Relaxed structures from a DFT study of a vacancy of Zn in ZnS (F-43m)

They can include metastable forms and reference structures, such as a clean host or a free molecule. Learned potentials proposed many of the starting structures, and made any amorphous part.

A periodic cell (S128Zn127, charge -2), relaxed in r2SCAN:
255
Lattice="-10.7804 10.7804 10.7804 10.7804 -10.7804 10.7804 10.7804 10.7804 -10.7804" pbc="T T T"
S 9.481 9.48 -9.481
Zn 10.722 8.147 -8.148
Zn 8.148 10.722 -8.148
S 9.44 6.736 -6.736
S 6.736 9.44 -6.736
Zn 5.388 5.388 -5.388
Zn 10.777 5.397 -5.398
Zn 8.087 8.087 -5.41
Zn 5.397 10.777 -5.398
S 4.044 4.043 -4.044
S 9.436 4.041 -4.041
S 14.824 4.041 -4.041
S 6.739 6.739 -4.044
S 12.131 6.737 -4.043
S 4.041 9.436 -4.041
S 9.434 9.434 -4.05
S 6.737 12.131 -4.043
S 4.041 14.824 -4.041
Zn 5.368 2.681 -2.681
Zn 10.78 2.693 -2.694
Zn 16.19 2.693 -2.694
Zn 2.681 5.368 -2.681
Zn 8.082 5.388 -2.697
Zn 13.478 5.391 -2.699
Zn 5.389 8.082 -2.697
Zn 10.779 8.088 -2.707
Zn 2.694 10.78 -2.694
Zn 8.088 10.778 -2.707
Zn 5.391 13.477 -2.699
Zn 2.693 16.19 -2.694
S 6.737 4.042 -1.351
S 4.043 6.737 -1.351
S 4.03 1.349 -1.35
S 9.431 1.346 -1.347
S 14.83 1.345 -1.346
S 1.349 4.03 -1.35
S 12.13 4.041 -1.346
S 9.434 6.738 -1.35
S 1.347 9.431 -1.347
S 6.739 9.434 -1.35
S 4.041 12.13 -1.346
S 1.346 14.829 -1.346
Zn 5.351 0 0
Zn 10.78 0 0
Zn 16.209 0 0
Zn 8.073 2.692 0.001
Zn 13.487 2.692 -0.002
Zn 0 5.351 0
Zn 5.383 5.382 0.003
Zn 10.78 5.39 0
Zn 2.692 8.073 0.001
Zn 8.086 8.086 0
Zn 0 10.78 0
Zn 5.39 10.78 0
Zn 2.692 13.487 -0.002
Zn 0 16.209 0
Zn 2.632 2.632 0.058
S 4.03 -1.35 1.349
S 9.431 -1.347 1.347
S 14.83 -1.346 1.346
S 1.299 1.299 1.299
S 6.731 1.345 1.346
S 12.13 1.346 1.347
S 17.53 1.349 1.349
S -1.35 4.03 1.349
S 4.044 4.044 1.34
S 9.431 4.041 1.346
S 1.346 6.731 1.346
S 6.739 6.739 1.344
S 12.126 6.738 1.349
S -1.347 9.431 1.347
S 4.041 9.43 1.346
S 9.433 9.433 1.349
S 1.347 12.129 1.347
S 6.739 12.126 1.349
S -1.346 14.829 1.346
S 1.349 17.53 1.349
S 14.824 4.043 1.351
S 4.043 14.823 1.351
Zn 2.632 0.058 2.632
Zn 0.058 2.632 2.632
Zn 5.368 -2.681 2.681
Zn 10.78 -2.694 2.694
Zn 16.19 -2.694 2.693
Zn 8.073 0.001 2.692
Zn 13.487 -0.002 2.692
Zn 5.37 2.693 2.693
Zn 10.78 2.693 2.694
Zn 16.193 2.681 2.681
Zn -2.681 5.368 2.681
Zn 2.693 5.37 2.693
Zn 8.083 5.391 2.698
Zn 13.479 5.388 2.697
Zn 0.001 8.073 2.692
Zn 5.391 8.083 2.698
Zn 10.782 8.088 2.707
Zn -2.694 10.78 2.694
Zn 2.694 10.78 2.694
Zn 8.088 10.782 2.707
Zn -0.002 13.487 2.692
Zn 5.389 13.479 2.697
Zn -2.694 16.19 2.693
Zn 2.681 16.192 2.681
S 4.044 -4.044 4.044
S 9.436 -4.041 4.041
S 14.824 -4.041 4.041
S 6.737 -1.352 4.043
S 1.349 -1.35 4.03
S 12.13 -1.346 4.041
S -1.35 1.349 4.03
S 4.044 1.34 4.044
S 9.431 1.346 4.041
S 14.824 1.351 4.043
S -4.044 4.043 4.044
S 1.34 4.044 4.044
S 6.736 4.041 4.041
S 12.125 4.041 4.041
S -1.351 6.737 4.043
S 4.041 6.736 4.041
S 9.429 6.737 4.043
S -4.041 9.436 4.041
S 1.346 9.43 4.041
S 6.737 9.429 4.043
S -1.346 12.13 4.041
S 4.041 12.125 4.041
S -4.041 14.824 4.041
S 1.351 14.823 4.043
Zn 5.388 -5.388 5.388
Zn 10.777 -5.398 5.397
Zn 2.681 -2.681 5.368
Zn 8.082 -2.698 5.389
Zn 13.478 -2.699 5.391
Zn 0 0 5.351
Zn 5.383 0.003 5.383
Zn 10.78 0 5.39
Zn -2.681 2.681 5.368
Zn 2.693 2.693 5.37
Zn 8.083 2.698 5.391
Zn 13.479 2.697 5.389
Zn -5.388 5.388 5.388
Zn 0.003 5.382 5.383
Zn 5.392 5.392 5.392
Zn 10.784 5.397 5.397
Zn -2.698 8.082 5.389
Zn 2.698 8.083 5.391
Zn 8.099 8.099 5.412
Zn -5.398 10.777 5.397
Zn 0 10.78 5.39
Zn 5.397 10.783 5.397
Zn -2.699 13.477 5.391
Zn 2.697 13.479 5.389
S 9.44 -6.736 6.736
S 6.739 -4.045 6.739
S 12.131 -4.044 6.737
S 4.043 -1.351 6.737
S 9.434 -1.35 6.739
S 1.346 1.345 6.731
S 6.739 1.344 6.739
S 12.126 1.349 6.739
S -1.351 4.043 6.737
S 4.041 4.041 6.736
S 9.429 4.043 6.737
S -4.044 6.739 6.739
S 1.344 6.739 6.739
S 6.736 6.736 6.736
S 12.121 6.736 6.736
S -6.736 9.44 6.736
S -1.35 9.434 6.739
S 4.043 9.429 6.737
S 9.431 9.431 6.75
S -4.044 12.131 6.737
S 1.349 12.126 6.739
S 6.736 12.12 6.736
Zn 10.722 -8.148 8.148
Zn 8.087 -5.411 8.087
Zn 5.389 -2.698 8.082
Zn 10.779 -2.707 8.088
Zn 2.692 0.001 8.074
Zn 8.086 0 8.086
Zn 0.001 2.692 8.074
Zn 5.391 2.698 8.083
Zn 10.782 2.706 8.088
Zn -2.698 5.388 8.082
Zn 2.698 5.391 8.083
Zn 8.099 5.412 8.099
Zn -5.41 8.087 8.087
Zn 0 8.086 8.086
Zn 5.412 8.099 8.099
Zn 10.838 8.147 8.148
Zn -8.148 10.722 8.148
Zn -2.707 10.778 8.088
Zn 2.707 10.782 8.088
Zn 8.148 10.838 8.148
S 6.736 -6.736 9.44
S 4.041 -4.041 9.436
S 9.434 -4.05 9.434
S 1.347 -1.347 9.431
S 6.739 -1.35 9.434
S -1.347 1.346 9.431
S 4.041 1.346 9.431
S 9.433 1.349 9.434
S -4.041 4.041 9.436
S 1.346 4.041 9.431
S 6.737 4.043 9.429
S -6.736 6.736 9.44
S -1.35 6.738 9.434
S 4.043 6.737 9.429
S 9.431 6.75 9.431
S -4.05 9.434 9.434
S 1.349 9.433 9.434
S 6.75 9.431 9.431
S 9.481 -9.481 9.481
S -9.481 9.48 9.481
Zn 8.148 -8.148 10.722
Zn -8.148 8.147 10.722
Zn 5.397 -5.398 10.777
Zn 2.694 -2.694 10.78
Zn 8.088 -2.707 10.779
Zn 0 0 10.78
Zn 5.39 0 10.78
Zn -2.694 2.693 10.78
Zn 2.694 2.693 10.78
Zn 8.088 2.706 10.782
Zn -5.398 5.397 10.777
Zn 0 5.39 10.78
Zn 5.397 5.397 10.784
Zn -2.707 8.088 10.779
Zn 2.707 8.088 10.782
Zn 8.148 8.147 10.838
S 6.737 -4.044 12.131
S 4.041 -1.346 12.13
S 1.347 1.346 12.13
S 6.739 1.349 12.126
S -1.346 4.041 12.13
S 4.041 4.041 12.125
S -4.044 6.737 12.131
S 1.349 6.738 12.126
S 6.736 6.736 12.121
Zn 5.391 -2.699 13.478
Zn 2.692 -0.002 13.487
Zn -0.002 2.692 13.487
Zn 5.389 2.697 13.479
Zn -2.699 5.391 13.478
Zn 2.697 5.388 13.479
S 4.041 -4.041 14.825
S 1.346 -1.346 14.83
S -1.346 1.345 14.83
S 4.043 1.351 14.824
S -4.041 4.041 14.825
S 1.351 4.042 14.824
Zn 2.693 -2.694 16.191
Zn 0 0 16.21
Zn -2.694 2.693 16.191
Zn 2.681 2.681 16.193
S 1.349 1.349 17.53
